Relaxed structures from a DFT study of cyclo[C(CHCH)CH(O)CHCHCHCH] adsorbed on Ru(10-15)

They can include metastable forms and reference structures, such as a clean host or a free molecule. Learned potentials proposed many of the starting structures, and made any amorphous part.

A slab (C8H7ORu80), relaxed in rev-vdW-DF2 with the first 40 atoms held:
96
Lattice="12.5651 0 0 -1.1695 10.7792 0 0 0 25" pbc="T T F"
Ru 6.883 0.747 6
Ru 6.591 3.442 6
Ru 6.299 6.136 6
Ru 6.006 8.831 6
Ru 0.308 0.034 6.134
Ru 0.016 2.728 6.134
Ru -0.276 5.423 6.134
Ru -0.569 8.118 6.134
Ru 4.544 1.856 6.803
Ru 4.252 4.551 6.803
Ru 3.96 7.246 6.803
Ru 3.667 9.941 6.803
Ru 10.535 1.143 6.937
Ru 10.242 3.838 6.937
Ru 9.95 6.533 6.937
Ru 9.657 9.227 6.937
Ru 2.498 0.271 7.607
Ru 2.205 2.966 7.607
Ru 1.913 5.661 7.607
Ru 1.621 8.355 7.607
Ru 8.196 2.252 7.741
Ru 7.903 4.947 7.741
Ru 7.611 7.642 7.741
Ru 7.318 10.337 7.741
Ru 0.159 1.381 8.411
Ru -0.134 4.075 8.411
Ru -0.426 6.77 8.411
Ru -0.718 9.465 8.411
Ru 6.149 0.667 8.544
Ru 5.857 3.362 8.544
Ru 5.564 6.057 8.544
Ru 5.272 8.752 8.544
Ru 10.385 2.49 9.214
Ru 10.092 5.185 9.214
Ru 9.8 7.88 9.214
Ru 9.508 10.574 9.214
Ru 3.81 1.777 9.348
Ru 3.518 4.471 9.348
Ru 3.225 7.166 9.348
Ru 2.933 9.861 9.348
Ru 8.336 0.9 10.003
Ru 8.059 3.599 9.999
Ru 7.763 6.301 10.047
Ru 7.486 8.983 10.032
Ru 1.768 0.196 10.118
Ru 1.476 2.883 10.114
Ru 1.173 5.587 10.111
Ru 0.887 8.279 10.11
Ru 6.006 2.014 10.8
Ru 5.696 4.697 10.783
Ru 5.422 7.412 10.793
Ru 5.131 10.105 10.8
Ru 11.962 1.281 10.902
Ru 11.695 3.984 10.937
Ru 11.394 6.695 10.918
Ru 11.096 9.386 10.94
Ru 3.929 0.447 11.638
Ru 3.632 3.111 11.637
Ru 3.327 5.822 11.624
Ru 3.029 8.517 11.642
Ru 9.659 2.382 11.7
Ru 9.349 5.085 11.73
Ru 8.754 10.517 11.73
Ru 9.008 7.788 11.833
Ru 1.535 1.558 12.335
Ru 1.35 4.233 12.306
Ru 0.986 6.946 12.335
Ru 0.707 9.619 12.329
Ru 7.542 0.806 12.473
Ru 7.29 3.52 12.528
Ru 6.635 8.936 12.48
Ru 6.918 6.242 12.567
Ru 11.657 5.347 13.112
Ru 11.341 8.043 13.08
Ru 11.012 10.769 13.091
Ru 5.286 1.916 13.233
Ru 11.919 2.701 13.16
Ru 4.919 4.634 13.232
Ru 4.634 7.389 13.217
Ru 4.407 10.037 13.224
O 9.524 7.671 13.932
C 8.898 3.998 14.268
H 9.436 3.059 14.435
C 9.754 5.196 14.395
C 7.519 4.013 14.627
C 7.577 6.53 14.615
C 6.837 5.302 14.678
C 9.081 6.543 14.718
C 11.924 3.925 14.808
C 11.014 4.962 15.123
H 7.111 7.415 15.061
H 7.123 3.184 15.222
H 5.847 5.334 15.186
H 0.237 3.86 15.466
H 9.369 6.809 15.758
H 11.245 5.67 15.932

A slab (C8H7ORu80), relaxed in rev-vdW-DF2 with the first 40 atoms held:
96
Lattice="12.5651 0 0 -1.1695 10.7792 0 0 0 25" pbc="T T F"
Ru 6.883 0.747 6
Ru 6.591 3.442 6
Ru 6.299 6.136 6
Ru 6.006 8.831 6
Ru 0.308 0.034 6.134
Ru 0.016 2.728 6.134
Ru -0.276 5.423 6.134
Ru -0.569 8.118 6.134
Ru 4.544 1.856 6.803
Ru 4.252 4.551 6.803
Ru 3.96 7.246 6.803
Ru 3.667 9.941 6.803
Ru 10.535 1.143 6.937
Ru 10.242 3.838 6.937
Ru 9.95 6.533 6.937
Ru 9.657 9.227 6.937
Ru 2.498 0.271 7.607
Ru 2.205 2.966 7.607
Ru 1.913 5.661 7.607
Ru 1.621 8.355 7.607
Ru 8.196 2.252 7.741
Ru 7.903 4.947 7.741
Ru 7.611 7.642 7.741
Ru 7.318 10.337 7.741
Ru 0.159 1.381 8.411
Ru -0.134 4.075 8.411
Ru -0.426 6.77 8.411
Ru -0.718 9.465 8.411
Ru 6.149 0.667 8.544
Ru 5.857 3.362 8.544
Ru 5.564 6.057 8.544
Ru 5.272 8.752 8.544
Ru 10.385 2.49 9.214
Ru 10.092 5.185 9.214
Ru 9.8 7.88 9.214
Ru 9.508 10.574 9.214
Ru 3.81 1.777 9.348
Ru 3.518 4.471 9.348
Ru 3.225 7.166 9.348
Ru 2.933 9.861 9.348
Ru 8.357 0.896 10.025
Ru 8.042 3.601 10.008
Ru 7.776 6.296 10.031
Ru 7.486 8.993 10.039
Ru 1.77 0.189 10.108
Ru 1.478 2.89 10.107
Ru 1.18 5.58 10.109
Ru 0.874 8.269 10.104
Ru 6.003 2.013 10.809
Ru 5.717 4.7 10.803
Ru 5.41 7.396 10.777
Ru 5.103 10.111 10.779
Ru 11.971 1.302 10.934
Ru 11.677 3.996 10.93
Ru 11.396 6.683 10.936
Ru 11.108 9.395 10.918
Ru 3.928 0.436 11.638
Ru 3.323 5.797 11.607
Ru 2.998 8.527 11.601
Ru 9.64 2.434 11.715
Ru 3.645 3.114 11.651
Ru 9.333 5.073 11.738
Ru 9.017 7.773 11.796
Ru 8.742 10.493 11.835
Ru 1.601 1.54 12.322
Ru 1.283 4.231 12.321
Ru 1.007 6.923 12.329
Ru 0.703 9.614 12.338
Ru 7.27 3.504 12.47
Ru 6.612 8.875 12.506
Ru 7.56 0.822 12.573
Ru 6.954 6.206 12.552
Ru 11.932 2.678 13.082
Ru 11.619 5.321 13.087
Ru 11.382 8.066 13.066
Ru 11.075 10.774 13.084
Ru 5.273 1.95 13.237
Ru 4.967 4.598 13.247
Ru 4.595 7.243 13.192
Ru 4.338 9.988 13.23
O 9.546 7.963 13.894
C 9.003 10.368 14.02
C 9.105 0.569 14.313
C 5.922 6.401 14.501
C 7.357 8.497 14.521
H 11.108 0.032 14.574
H 9.42 1.585 14.569
C 8.8 8.957 14.592
C 7.81 0.144 14.705
C 7.161 7.056 14.734
C 6.312 9.493 14.659
H 5.786 5.455 15.105
H 5.384 9.159 15.168
H 7.211 0.792 15.35
H 7.973 6.541 15.265
H 9.154 8.928 15.648

A slab (C8H7ORu80), relaxed in rev-vdW-DF2 with the first 40 atoms held:
96
Lattice="12.5651 0 0 -1.1695 10.7792 0 0 0 25" pbc="T T F"
Ru 6.883 0.747 6
Ru 6.591 3.442 6
Ru 6.299 6.136 6
Ru 6.006 8.831 6
Ru 0.308 0.034 6.134
Ru 0.016 2.728 6.134
Ru -0.276 5.423 6.134
Ru -0.569 8.118 6.134
Ru 4.544 1.856 6.803
Ru 4.252 4.551 6.803
Ru 3.96 7.246 6.803
Ru 3.667 9.941 6.803
Ru 10.535 1.143 6.937
Ru 10.242 3.838 6.937
Ru 9.95 6.533 6.937
Ru 9.657 9.227 6.937
Ru 2.498 0.271 7.607
Ru 2.205 2.966 7.607
Ru 1.913 5.661 7.607
Ru 1.621 8.355 7.607
Ru 8.196 2.252 7.741
Ru 7.903 4.947 7.741
Ru 7.611 7.642 7.741
Ru 7.318 10.337 7.741
Ru 0.159 1.381 8.411
Ru -0.134 4.075 8.411
Ru -0.426 6.77 8.411
Ru -0.718 9.465 8.411
Ru 6.149 0.667 8.544
Ru 5.857 3.362 8.544
Ru 5.564 6.057 8.544
Ru 5.272 8.752 8.544
Ru 10.385 2.49 9.214
Ru 10.092 5.185 9.214
Ru 9.8 7.88 9.214
Ru 9.508 10.574 9.214
Ru 3.81 1.777 9.348
Ru 3.518 4.471 9.348
Ru 3.225 7.166 9.348
Ru 2.933 9.861 9.348
Ru 8.341 0.898 10.009
Ru 8.053 3.602 10.018
Ru 7.763 6.297 10.011
Ru 7.47 8.993 10.009
Ru 1.764 0.188 10.11
Ru 1.473 2.884 10.129
Ru 1.179 5.585 10.112
Ru 0.893 8.275 10.132
Ru 6.001 2.014 10.804
Ru 5.703 4.706 10.797
Ru 5.423 7.405 10.788
Ru 5.128 10.106 10.793
Ru 11.967 1.291 10.921
Ru 11.675 3.998 10.904
Ru 11.382 6.689 10.933
Ru 11.084 9.377 10.936
Ru 3.928 0.435 11.645
Ru 3.641 3.122 11.6
Ru 3.337 5.811 11.625
Ru 3.04 8.512 11.641
Ru 9.595 2.405 11.747
Ru 9.329 5.096 11.746
Ru 9.044 7.802 11.745
Ru 8.754 10.493 11.755
Ru 1.553 1.528 12.344
Ru 1 6.95 12.319
Ru 0.696 9.593 12.318
Ru 1.329 4.228 12.41
Ru 7.549 0.827 12.487
Ru 7.287 3.517 12.465
Ru 6.958 6.2 12.48
Ru 6.67 8.904 12.47
Ru 11.782 2.624 13.088
Ru 11.547 5.327 13.104
Ru 11.299 8.05 13.08
Ru 10.966 10.714 13.086
Ru 4.73 7.34 13.213
Ru 4.425 10.028 13.224
Ru 5.241 1.85 13.301
Ru 5.008 4.72 13.284
O 2.015 1.504 14.287
C 2.104 3.946 14.49
C 1.281 5.118 14.602
C 4.642 3.2 14.683
H 1.807 6.083 14.668
C 3.557 4.124 14.837
C 0 2.6 15.049
C 1.529 2.61 15.016
C -0.108 5.106 15.036
C 11.813 3.821 15.177
H 5.399 3.18 15.492
H 12.16 1.73 15.586
H 10.824 3.788 15.638
H -0.466 5.955 15.628
H 3.663 4.787 15.713
H 1.911 2.479 16.056

A slab (C8H7ORu80), relaxed in rev-vdW-DF2 with the first 40 atoms held:
96
Lattice="12.5651 0 0 -1.1695 10.7792 0 0 0 25" pbc="T T F"
Ru 6.883 0.747 6
Ru 6.591 3.442 6
Ru 6.299 6.136 6
Ru 6.006 8.831 6
Ru 0.308 0.034 6.134
Ru 0.016 2.728 6.134
Ru -0.276 5.423 6.134
Ru -0.569 8.118 6.134
Ru 4.544 1.856 6.803
Ru 4.252 4.551 6.803
Ru 3.96 7.246 6.803
Ru 3.667 9.941 6.803
Ru 10.535 1.143 6.937
Ru 10.242 3.838 6.937
Ru 9.95 6.533 6.937
Ru 9.657 9.227 6.937
Ru 2.498 0.271 7.607
Ru 2.205 2.966 7.607
Ru 1.913 5.661 7.607
Ru 1.621 8.355 7.607
Ru 8.196 2.252 7.741
Ru 7.903 4.947 7.741
Ru 7.611 7.642 7.741
Ru 7.318 10.337 7.741
Ru 0.159 1.381 8.411
Ru -0.134 4.075 8.411
Ru -0.426 6.77 8.411
Ru -0.718 9.465 8.411
Ru 6.149 0.667 8.544
Ru 5.857 3.362 8.544
Ru 5.564 6.057 8.544
Ru 5.272 8.752 8.544
Ru 10.385 2.49 9.214
Ru 10.092 5.185 9.214
Ru 9.8 7.88 9.214
Ru 9.508 10.574 9.214
Ru 3.81 1.777 9.348
Ru 3.518 4.471 9.348
Ru 3.225 7.166 9.348
Ru 2.933 9.861 9.348
Ru 8.341 0.894 10.016
Ru 8.049 3.608 10.002
Ru 7.762 6.297 10.037
Ru 7.485 8.992 10.036
Ru 1.766 0.186 10.112
Ru 1.477 2.882 10.114
Ru 1.184 5.578 10.113
Ru 0.883 8.274 10.108
Ru 6.003 2.019 10.803
Ru 5.689 4.7 10.792
Ru 5.414 7.404 10.786
Ru 5.102 10.116 10.78
Ru 11.977 1.299 10.943
Ru 11.68 3.989 10.935
Ru 11.396 6.681 10.937
Ru 11.113 9.391 10.934
Ru 3.345 5.805 11.625
Ru 3.038 8.507 11.63
Ru 3.927 0.436 11.652
Ru 9.618 2.44 11.705
Ru 3.635 3.124 11.655
Ru 9.344 5.081 11.715
Ru 9.008 7.777 11.765
Ru 8.733 10.531 11.801
Ru 1.595 1.527 12.339
Ru 1.27 4.226 12.332
Ru 0.997 6.929 12.332
Ru 0.736 9.591 12.34
Ru 7.514 0.864 12.477
Ru 7.257 3.499 12.459
Ru 6.989 6.183 12.53
Ru 6.668 8.912 12.504
Ru 11.92 2.666 13.098
Ru 11.628 5.331 13.092
Ru 11.392 8.05 13.098
Ru 11.06 10.728 13.089
Ru 5.295 1.949 13.23
Ru 4.983 4.588 13.24
Ru 4.644 7.321 13.248
Ru 4.36 10.06 13.231
O 9.497 7.788 13.779
C 10.385 0.146 13.928
H 10.327 1.222 14.249
C 7.96 10.309 14.241
C 7.501 8.944 14.471
H 8.368 0.27 14.583
C 7.719 6.434 14.569
C 8.436 7.77 14.719
H 8.358 5.577 14.812
C 6.101 8.787 14.848
C 6.343 6.329 14.968
C 5.539 7.502 15.197
H 5.579 9.688 15.225
H 5.993 5.373 15.385
H 8.896 7.862 15.728
H 4.697 7.454 15.894

A slab (C8H7ORu80), relaxed in rev-vdW-DF2 with the first 40 atoms held:
96
Lattice="12.5651 0 0 -1.1695 10.7792 0 0 0 25" pbc="T T F"
Ru 6.883 0.747 6
Ru 6.591 3.442 6
Ru 6.299 6.136 6
Ru 6.006 8.831 6
Ru 0.308 0.034 6.134
Ru 0.016 2.728 6.134
Ru -0.276 5.423 6.134
Ru -0.569 8.118 6.134
Ru 4.544 1.856 6.803
Ru 4.252 4.551 6.803
Ru 3.96 7.246 6.803
Ru 3.667 9.941 6.803
Ru 10.535 1.143 6.937
Ru 10.242 3.838 6.937
Ru 9.95 6.533 6.937
Ru 9.657 9.227 6.937
Ru 2.498 0.271 7.607
Ru 2.205 2.966 7.607
Ru 1.913 5.661 7.607
Ru 1.621 8.355 7.607
Ru 8.196 2.252 7.741
Ru 7.903 4.947 7.741
Ru 7.611 7.642 7.741
Ru 7.318 10.337 7.741
Ru 0.159 1.381 8.411
Ru -0.134 4.075 8.411
Ru -0.426 6.77 8.411
Ru -0.718 9.465 8.411
Ru 6.149 0.667 8.544
Ru 5.857 3.362 8.544
Ru 5.564 6.057 8.544
Ru 5.272 8.752 8.544
Ru 10.385 2.49 9.214
Ru 10.092 5.185 9.214
Ru 9.8 7.88 9.214
Ru 9.508 10.574 9.214
Ru 3.81 1.777 9.348
Ru 3.518 4.471 9.348
Ru 3.225 7.166 9.348
Ru 2.933 9.861 9.348
Ru 8.347 0.911 10.025
Ru 8.046 3.601 9.993
Ru 7.759 6.297 10.01
Ru 7.475 8.997 10.004
Ru 1.757 0.192 10.114
Ru 1.483 2.886 10.119
Ru 1.188 5.586 10.12
Ru 0.892 8.28 10.113
Ru 6.005 2.006 10.758
Ru 5.692 4.719 10.803
Ru 5.412 7.407 10.796
Ru 5.111 10.092 10.79
Ru 11.976 1.305 10.938
Ru 11.7 3.996 10.925
Ru 11.393 6.687 10.938
Ru 11.091 9.38 10.931
Ru 3.906 0.384 11.601
Ru 3.636 3.15 11.647
Ru 9.37 5.11 11.731
Ru 3.343 5.812 11.655
Ru 9.035 7.799 11.744
Ru 3.06 8.52 11.655
Ru 8.756 10.492 11.737
Ru 9.655 2.422 11.765
Ru 1.581 1.541 12.333
Ru 1.294 4.227 12.338
Ru 1.004 6.936 12.331
Ru 0.681 9.611 12.331
Ru 7.579 0.832 12.541
Ru 7.254 3.545 12.505
Ru 6.94 6.257 12.465
Ru 6.689 8.898 12.452
Ru 11.918 2.662 13.102
Ru 11.618 5.34 13.093
Ru 11.303 8.057 13.082
Ru 11.018 10.723 13.081
Ru 5.145 1.889 13.206
Ru 4.736 7.348 13.225
Ru 5.047 4.633 13.314
Ru 4.43 10.016 13.256
C 9.818 3.832 13.407
H 10.798 3.914 14.17
C 8.589 3.982 14.226
C 8.2 1.52 14.547
H 9.279 1.356 14.626
C 7.728 2.912 14.605
H 8.416 4.953 14.709
C 7.335 0.436 14.882
C 5.932 0.687 15.148
O 5.83 4.423 15.11
H 6.608 10.267 15.193
C 5.48 2.062 15.263
C 6.469 3.205 15.447
H 4.169 10.679 15.64
H 4.524 2.224 15.778
H 6.776 3.298 16.516
